Relaxed structures: In2Se3-tet on BiTeBr

In the stack, the two sheets are strained by up to about 3% to share a cell.

The stack (Bi12Br12In26Se39Te12), relaxed in r2SCAN+rVV10:
101
Lattice="14.6847 0 0 7.3423 12.7173 0 0 0 27.7693" pbc="T T F"
Te 4.894 -0.001 6.979
Te 12.238 0.002 6.979
Te 1.226 2.118 6.979
Te 8.566 2.12 6.981
Te 4.896 4.239 6.98
Te 12.238 4.238 6.98
Te 8.565 6.359 6.98
Te 15.909 6.358 6.979
Te 4.896 8.481 6.979
Te 12.235 8.477 6.979
Te 8.565 10.598 6.978
Te 15.908 10.599 6.979
Bi 7.343 0.002 8.748
Bi 14.683 4.238 8.746
Bi 3.673 6.357 8.743
Bi 11.011 6.359 8.747
Bi 14.685 8.479 8.743
Bi 18.358 10.598 8.748
Bi 0 0 8.75
Bi 3.671 2.119 8.751
Bi 11.013 2.12 8.752
Bi 7.343 4.239 8.752
Bi 7.343 8.478 8.752
Bi 11.013 10.599 8.75
Br 9.78 0.006 10.608
Br 6.118 2.123 10.616
Br 13.468 2.116 10.611
Br 2.463 4.242 10.593
Br 9.791 4.232 10.616
Br 13.465 6.345 10.582
Br 6.125 6.368 10.608
Br 9.786 8.47 10.611
Br 17.129 8.49 10.577
Br 13.446 10.592 10.594
Br 20.8 10.606 10.612
Br 9.792 12.715 10.617
Se 0.309 0.17 14.033
Se 4.262 1.148 14.036
Se 8.22 2.126 14.032
Se 12.167 3.109 14.038
Se 5.388 5.054 14.041
Se 9.345 6.044 14.034
Se 6.524 8.968 14.039
Se 10.48 9.959 14.04
Se 18.391 11.902 14.041
Se 16.112 4.083 14.055
Se 13.298 7.028 14.063
Se 17.255 7.988 14.069
Se 14.442 10.932 14.054
In 6.522 0.498 15.259
In 10.474 1.475 15.257
In 14.425 2.449 15.26
In 3.698 3.43 15.262
In 7.653 4.41 15.256
In 11.602 5.385 15.262
In 15.556 6.364 15.27
In 4.833 7.341 15.263
In 8.783 8.321 15.259
In 12.735 9.306 15.265
In 16.694 10.281 15.266
In 20.647 11.258 15.257
In 9.911 12.235 15.259
Se 6.523 0.498 17.777
Se 10.477 1.473 17.775
Se 14.427 2.452 17.778
Se 3.697 3.428 17.778
Se 7.652 4.41 17.775
Se 11.606 5.387 17.779
Se 15.558 6.365 17.783
Se 4.83 7.343 17.779
Se 8.784 8.324 17.777
Se 12.736 9.302 17.78
Se 16.691 10.279 17.781
Se 20.644 11.256 17.776
Se 9.911 12.235 17.777
In 18.947 9.627 19.45
In 16.123 12.56 19.45
In 12.736 0.822 19.451
In 2.005 1.8 19.45
In 5.959 2.777 19.452
In 9.912 3.756 19.452
In 13.865 4.733 19.451
In 17.817 5.715 19.452
In 7.088 6.694 19.451
In 11.042 7.672 19.451
In 14.994 8.647 19.451
In 8.216 10.606 19.451
In 12.169 11.581 19.45
Se 5.394 5.061 20.75
Se 0.31 0.171 20.752
Se 4.264 1.148 20.751
Se 8.217 2.126 20.751
Se 12.17 3.104 20.752
Se 16.124 4.082 20.751
Se 9.346 6.04 20.75
Se 13.3 7.018 20.752
Se 17.254 7.997 20.751
Se 6.522 8.976 20.751
Se 10.476 9.953 20.752
Se 14.43 10.93 20.75
Se 18.383 11.91 20.75
